Relaxed point defects in Zn2NaAlTe4 (I-4)

Each is one defect in a periodic cell, named by the atoms that it adds and removes. Nearby atoms may have rearranged, and its site needn't be the most stable one. Unless it was free, the lattice is the bulk crystal's, which may come from another functional.

Al in place of one Te atom (Al7Na6Te23Zn12, charge +2, atomic moments summing to 0.4 μB), relaxed in r2SCAN:
48
Lattice="3.1437 -9.431 -6.3112 3.1437 9.431 -6.3112 9.431 -3.1437 6.3112" pbc="T T T"
Zn 6.281 0.008 -12.568
Na 6.465 -3.404 -9.769
Zn 9.387 -0.036 -9.444
Te 4.673 1.417 -7.852
Te 4.724 -4.821 -7.803
Te 7.927 -1.591 -7.849
Al 6.236 -0.172 -6.395
Zn 3.205 -3.161 -6.341
Al 12.582 -0.025 -6.3
Al 6.251 -6.296 -6.216
Zn 9.439 -3.093 -6.196
Al 7.159 2.348 -5.979
Te 5.282 4.137 -4.996
Te 4.813 -7.966 -4.761
Te 7.793 -4.68 -4.783
Te 14.039 -4.655 -4.797
Te 4.851 -1.692 -4.783
Te 11.05 -1.531 -4.738
Na 9.006 0.45 -3.645
Zn 12.518 -3.144 -3.277
Na 3.115 -6.165 -3.223
Zn 6.426 -3.111 -3.204
Na 3.037 -0.123 -3.088
Zn 12.574 3.094 -3.133
Na 9.487 -6.283 -2.99
Zn 5.991 3.459 -2.519
Te 7.858 -1.595 -1.57
Te 10.993 1.604 -1.564
Te 4.9 -4.586 -1.476
Te 11.122 -10.88 -1.442
Te 7.725 -8.05 -1.447
Te 11.2 -4.497 -1.442
Te 4.724 1.594 -1.367
Te 1.433 -1.845 -1.322
Te 7.868 4.67 -1.337
Zn 12.41 -0.17 -0.133
Al 3.283 -3.122 0.016
Al 9.473 -3.078 -0.044
Zn 6.484 -6.242 0.053
Zn 6.386 -0.04 0.05
Al 9.471 3.069 0.068
Te 10.844 -7.71 1.407
Te 8.074 -4.746 1.496
Te 4.615 -1.458 1.516
Te 10.87 -1.488 1.534
Te 7.992 1.477 1.549
Na 6.319 -3.135 3.156
Zn 9.454 0.028 3.218

Al in place of one Na atom (Al7Na5Te24Zn12, charge +2), relaxed in r2SCAN:
48
Lattice="3.1437 -9.431 -6.3112 3.1437 9.431 -6.3112 9.431 -3.1437 6.3112" pbc="T T T"
Na 6.307 -3.163 -9.438
Zn 9.461 -0.021 -9.377
Te 4.752 1.577 -7.963
Te 4.604 -4.866 -7.783
Te 7.982 -1.454 -7.773
Al 6.281 -6.209 -6.279
Zn 9.479 -3.166 -6.319
Zn 15.596 -3.155 -6.295
Zn 3.272 -3.111 -6.318
Al 12.615 -0.093 -6.285
Al 6.397 0.056 -6.343
Zn 9.484 3.022 -6.315
Al 6.168 6.29 -6.33
Te 4.878 -1.554 -4.876
Te 4.826 4.593 -4.851
Te 14.009 -4.686 -4.835
Te 7.759 -4.61 -4.817
Te 11.118 -1.658 -4.805
Te 7.74 1.7 -4.81
Te 4.739 -7.842 -4.663
Zn 6.269 -3.125 -3.275
Zn 12.61 -3.149 -3.254
Al 3.16 -6.276 -3.16
Na 3.121 0.02 -3.155
Na 9.531 -6.207 -3.109
Na 9.272 -0.138 -3.096
Zn 12.552 3.128 -3.073
Zn 6.255 3.157 -3.112
Te 4.684 -4.689 -1.634
Te 11.098 -10.899 -1.511
Te 7.882 -8.01 -1.472
Te 1.425 -1.648 -1.466
Te 11.011 1.666 -1.542
Te 7.786 4.614 -1.521
Te 11.228 -4.519 -1.437
Te 7.613 -1.837 -1.389
Te 4.749 1.722 -1.428
Al 9.456 -3.158 -0.017
Zn 6.245 0.022 0.024
Zn 12.527 0.101 -0.036
Al 9.387 3.126 -0.029
Te 8.078 -4.918 1.411
Te 4.478 -1.456 1.429
Te 10.894 -1.465 1.417
Te 7.968 1.467 1.47
Te 11.017 -7.869 1.632
Na 6.313 -3.16 2.999
Zn 9.442 -0.01 3.103

Al in place of one Zn atom (Al7Na6Te24Zn11, charge +1), relaxed in r2SCAN:
48
Lattice="3.1437 -9.431 -6.3112 3.1437 9.431 -6.3112 9.431 -3.1437 6.3112" pbc="T T T"
Na 6.285 -3.123 -9.461
Te 4.604 -4.832 -7.811
Te 7.942 -1.401 -7.786
Te 4.621 1.431 -7.788
Al 6.262 -6.239 -6.33
Zn 9.378 -3.109 -6.301
Al 6.243 -0.02 -6.305
Te 4.874 -7.949 -4.874
Te 13.999 -4.623 -4.856
Te 11.146 -1.696 -4.866
Te 7.725 -4.625 -4.843
Te 4.842 -1.687 -4.828
Te 7.729 1.67 -4.808
Te 4.868 4.604 -4.816
Zn 6.286 -9.394 -3.157
Na 3.154 -6.313 -3.17
Zn 6.288 -3.152 -3.159
Zn 12.566 -3.161 -3.159
Na 3.101 -0.048 -3.166
Al 6.288 3.131 -3.156
Na 9.426 -6.292 -3.146
Na 9.471 -0.041 -3.15
Te 11.103 -10.863 -1.477
Te 7.756 -7.988 -1.454
Te 4.816 -4.601 -1.471
Te 11.097 -4.581 -1.473
Te 7.769 -1.723 -1.487
Te 4.803 1.698 -1.513
Te 11.118 1.686 -1.472
Te 7.755 4.569 -1.497
Te 1.476 -1.739 -1.441
Al 9.438 -9.43 -0.001
Zn 12.562 -6.29 -0.004
Zn 6.341 -6.24 0.001
Al 3.195 -3.127 -0.003
Al 9.436 -3.147 0
Zn 12.549 -0.055 -0.01
Zn 6.334 -0.027 -0.004
Al 9.454 3.1 0.004
Te 10.871 -7.77 1.48
Te 8.011 -4.799 1.505
Te 10.857 -1.479 1.486
Te 4.584 -1.439 1.474
Te 7.983 1.478 1.469
Na 6.288 -3.113 3.146
Zn 9.422 -0.001 3.148
Zn 9.448 -6.299 3.153
Zn 9.432 -3.139 6.304

Zn in place of one Na atom (Al12Na11Te48Zn25, charge +1), relaxed in r2SCAN:
96
Lattice="-9.431 -9.431 -6.3112 9.431 -9.431 -6.3112 6.2874 -6.2874 12.6224" pbc="T T T"
Te 1.569 -17.265 -10.992
Zn -0.006 -15.72 -9.464
Te -1.551 -17.299 -7.942
Te 1.539 -14.143 -7.938
Te 1.669 -20.324 -7.786
Te -4.663 -13.992 -7.786
Zn -3.144 -15.669 -6.353
Al 0.042 -18.835 -6.349
Zn 3.134 -15.766 -6.346
Al -0.054 -12.611 -6.346
Al 6.249 -12.62 -6.308
Zn 9.376 -9.42 -6.277
Te 1.424 -10.979 -4.871
Te 4.848 -20.539 -4.834
Te 1.433 -17.178 -4.843
Te -1.451 -14.255 -4.832
Te 4.794 -14.275 -4.836
Te 7.698 -10.943 -4.842
Te -4.927 -10.831 -4.835
Te -1.42 -7.964 -4.836
Te 4.809 -7.97 -4.845
Na 3.137 -18.858 -3.168
Zn 6.263 -15.762 -3.155
Na 9.416 -12.597 -3.155
Na -3.191 -12.543 -3.215
Zn -0.019 -9.488 -3.169
Zn 6.313 -9.397 -3.214
Na -3.122 -6.271 -3.168
Zn 0.001 -15.717 -3.132
Na 3.189 -12.529 -3.109
Zn -6.327 -9.396 -3.099
Na 3.102 -6.304 -3.141
Te 4.797 -23.461 -1.482
Te -1.464 -17.162 -1.457
Te 1.5 -14.286 -1.471
Te 7.737 -14.298 -1.479
Te -1.49 -10.908 -1.482
Te 4.892 -10.801 -1.465
Te -4.785 -7.994 -1.485
Te 1.454 -8.04 -1.484
Te -1.473 -4.578 -1.46
Te 4.814 -17.2 -1.442
Zn 6.329 -18.861 0.037
Al -3.13 -15.711 0.012
Al 3.169 -15.719 0.014
Al 9.438 -15.703 -0.013
Zn 0.006 -12.586 0.005
Zn 6.307 -12.568 0.003
Al -3.133 -9.453 0.002
Al 3.154 -9.425 -0.005
Zn 0.002 -6.307 -0.002
Al 3.104 -3.118 0.017
Te 8.025 -11.051 1.447
Te 4.625 -7.758 1.441
Te 1.783 -17.449 1.472
Te 7.983 -17.344 1.488
Te -1.683 -14.063 1.501
Te 10.877 -14.055 1.483
Te 4.575 -14.024 1.488
Te 1.709 -11.09 1.467
Te -1.708 -7.777 1.475
Te 1.706 -4.826 1.475
Te 4.707 -20.459 1.633
Zn 9.38 -18.892 3.101
Na 0.049 -15.775 3.134
Zn -3.146 -12.586 3.148
Zn 3.183 -6.284 3.139
Zn 3.174 -18.889 3.21
Na 12.503 -15.782 3.213
Na 6.278 -15.677 3.191
Zn 3.111 -12.563 3.178
Zn 9.473 -12.541 3.153
Na 0.009 -9.429 3.173
Na 6.285 -9.44 3.171
Te 7.968 -13.961 4.831
Te -1.69 -11.133 4.844
Te 1.682 -7.703 4.827
Te 4.648 -4.85 4.829
Te 10.81 -17.514 4.859
Te 4.6 -17.4 4.852
Te 1.599 -13.995 4.873
Te 4.604 -11.141 4.852
Te 10.962 -11.138 4.886
Zn 3.113 -15.679 6.334
Zn 9.376 -15.73 6.288
Al 6.289 -12.554 6.325
Zn 3.159 -9.396 6.301
Zn 9.436 -9.441 6.331
Zn 3.165 -3.174 6.321
Al 12.598 -12.623 6.352
Al -0.04 -12.527 6.353
Te 1.444 -10.892 7.786
Te 7.71 -10.88 7.813
Te 4.837 -7.924 7.798
Zn 6.263 -9.393 9.489
Te 7.742 -7.94 11.178

Na in place of one Zn atom (Al12Na13Te48Zn23, charge -1), relaxed in r2SCAN:
96
Lattice="-9.431 -9.431 -6.3112 9.431 -9.431 -6.3112 6.2874 -6.2874 12.6224" pbc="T T T"
Te 1.898 -17.177 -11.023
Na -0.063 -15.704 -9.477
Te 1.71 -20.267 -7.82
Te -4.522 -14.102 -7.812
Te 1.644 -14.003 -7.811
Al -6.201 -12.655 -6.386
Zn -3.084 -15.772 -6.319
Zn 3.092 -15.761 -6.343
Al 0.009 -12.563 -6.315
Al 6.192 -12.649 -6.253
Na 9.422 -9.422 -6.294
Te 4.865 -20.452 -4.881
Te 1.398 -17.22 -4.851
Te -4.847 -10.92 -4.882
Te 1.438 -10.879 -4.851
Te -1.434 -7.954 -4.858
Te 4.841 -7.907 -4.865
Te 4.746 -14.33 -4.826
Te -1.422 -14.239 -4.834
Te 7.522 -11.105 -4.689
Na 3.151 -18.844 -3.166
Zn 6.271 -15.713 -3.156
Na 3.128 -12.558 -3.172
Na 9.48 -12.594 -3.152
Na -3.135 -12.543 -3.176
Zn 6.184 -9.481 -3.165
Zn -6.207 -9.375 -3.181
Zn 0.003 -9.413 -3.162
Na -3.141 -6.262 -3.192
Zn 0.009 -15.705 -3.15
Na 3.124 -6.286 -3.144
Te 4.626 -23.244 -1.616
Te 4.815 -17.155 -1.464
Te -1.498 -17.102 -1.462
Te 1.483 -14.272 -1.465
Te 7.753 -14.265 -1.488
Te -1.463 -10.849 -1.483
Te 7.745 -8.06 -1.509
Te -4.761 -7.968 -1.476
Te 1.461 -7.977 -1.458
Te -1.51 -4.574 -1.451
Te 4.729 -10.857 -1.433
Al 3.064 -21.907 -0.075
Zn 6.3 -18.871 -0.003
Al -3.142 -15.661 0.021
Al 3.137 -15.728 0.006
Al 9.422 -15.686 -0.001
Zn -0.012 -12.56 0.01
Zn 6.264 -12.569 -0.022
Zn -6.273 -12.533 -0.01
Al 9.424 -9.464 -0.033
Al -3.1 -9.376 -0.007
Al 3.106 -9.409 0.043
Zn -0.008 -6.246 0.002
Te 4.554 -20.315 1.44
Te 7.975 -11.112 1.446
Te 1.69 -17.368 1.493
Te 7.997 -17.368 1.467
Te -1.727 -13.988 1.501
Te 4.573 -14.047 1.467
Te 10.878 -14.026 1.465
Te 1.679 -11.089 1.504
Te 4.59 -7.761 1.495
Te -1.674 -7.735 1.502
Te 1.748 -4.805 1.451
Zn 3.155 -18.865 3.143
Na 6.263 -15.739 3.139
Na 12.552 -15.743 3.149
Zn 9.419 -12.566 3.143
Zn 9.435 -18.833 3.159
Na 0.003 -15.662 3.158
Zn 3.149 -12.566 3.157
Zn -3.196 -12.476 3.156
Na 0.015 -9.402 3.2
Na 6.32 -9.419 3.156
Zn 3.157 -6.254 3.152
Te 4.614 -17.426 4.838
Te 1.681 -13.97 4.847
Te 7.95 -14.03 4.794
Te 4.631 -11.117 4.817
Te 10.805 -11.037 4.807
Te 1.69 -7.669 4.843
Te 4.632 -4.811 4.837
Te 10.894 -17.434 4.859
Te -1.643 -11.123 4.856
Zn 3.131 -15.712 6.302
Zn 9.449 -15.69 6.3
Al 6.282 -12.592 6.265
Zn 9.377 -9.385 6.327
Zn 3.211 -9.343 6.313
Al 0.093 -12.474 6.364
Te 7.707 -10.953 7.751
Te 1.531 -10.778 7.784
Te 4.912 -7.931 7.817
Zn 6.332 -9.496 9.477
Te 7.949 -8.172 11.016

Zn in place of one Al atom (Al11Na12Te48Zn25, charge -1), relaxed in r2SCAN:
96
Lattice="-9.431 -9.431 -6.3112 9.431 -9.431 -6.3112 6.2874 -6.2874 12.6224" pbc="T T T"
Te 1.724 -17.391 -11.138
Na 0.007 -15.716 -9.459
Te 1.666 -20.325 -7.804
Te -4.63 -14.002 -7.789
Te 1.683 -14.004 -7.782
Zn -3.119 -15.741 -6.362
Zn 3.12 -15.735 -6.258
Al -6.284 -12.568 -6.314
Al 0.001 -12.589 -6.31
Al 6.292 -12.556 -6.294
Zn -3.135 -9.438 -6.314
Zn 9.428 -9.427 -6.29
Te 4.84 -7.948 -4.854
Te 4.861 -20.539 -4.842
Te 1.469 -17.196 -4.82
Te -1.435 -14.243 -4.841
Te 4.863 -14.228 -4.84
Te -4.836 -10.908 -4.846
Te 1.438 -10.913 -4.837
Te 7.71 -10.891 -4.822
Te -1.44 -7.948 -4.831
Na 3.15 -18.861 -3.157
Zn 0.055 -15.732 -3.193
Zn 6.283 -15.714 -3.159
Na -3.14 -12.591 -3.158
Zn -0.001 -9.436 -3.159
Na 3.142 -6.288 -3.158
Na 3.159 -12.57 -3.145
Na 9.428 -12.575 -3.148
Zn -6.299 -9.484 -3.128
Zn 6.294 -9.37 -3.128
Na -3.154 -6.288 -3.136
Te 4.81 -23.447 -1.473
Te 4.819 -17.157 -1.468
Te -1.466 -17.146 -1.494
Te 1.477 -14.272 -1.471
Te 7.749 -14.291 -1.476
Te -1.478 -10.868 -1.473
Te 4.815 -10.868 -1.473
Te -4.818 -7.991 -1.471
Te 1.474 -7.998 -1.477
Te 7.764 -7.964 -1.493
Te -1.48 -4.569 -1.472
Zn -6.307 -12.546 -0.055
Zn 6.294 -18.861 0.003
Al -3.135 -15.724 -0.024
Al 3.14 -15.717 -0.004
Al 9.437 -15.701 -0.004
Zn 0.007 -12.575 0
Zn 6.317 -12.553 0.046
Al -3.157 -9.425 -0.003
Al 3.162 -9.432 -0.003
Zn 9.429 -9.428 0.001
Zn 0.001 -6.283 -0.005
Te 4.584 -20.338 1.465
Te 1.704 -17.391 1.465
Te 8.007 -17.382 1.47
Te -1.703 -14.061 1.469
Te 4.573 -14.064 1.471
Te 10.877 -14.052 1.466
Te 1.71 -11.092 1.477
Te 7.964 -11.095 1.493
Te -1.704 -7.764 1.471
Te 4.577 -7.753 1.469
Te 1.705 -4.808 1.465
Zn 3.139 -18.868 3.147
Na 12.567 -15.71 3.145
Zn -3.148 -12.583 3.146
Zn 9.381 -12.569 3.115
Zn 3.147 -6.289 3.146
Zn 9.433 -18.861 3.16
Na -0.004 -15.731 3.157
Na 6.285 -15.725 3.154
Zn 3.145 -12.581 3.151
Na -0.007 -9.439 3.161
Na 6.275 -9.44 3.154
Te 4.624 -17.432 4.829
Te 10.911 -17.417 4.838
Te 1.666 -14.016 4.838
Te 7.949 -14.019 4.841
Te 10.897 -11.151 4.817
Te -1.67 -11.149 4.839
Te 4.606 -11.138 4.844
Te 1.666 -7.726 4.833
Te 4.622 -4.864 4.832
Zn 9.427 -15.713 6.309
Al -0.003 -12.583 6.32
Al 6.286 -12.578 6.305
Al 12.564 -12.568 6.301
Zn 3.143 -9.425 6.313
Zn 9.431 -9.431 6.281
Te 1.439 -10.907 7.786
Te 7.721 -10.904 7.778
Te 4.855 -7.945 7.782
Zn 6.284 -9.428 9.461
Te 7.75 -7.991 11.151
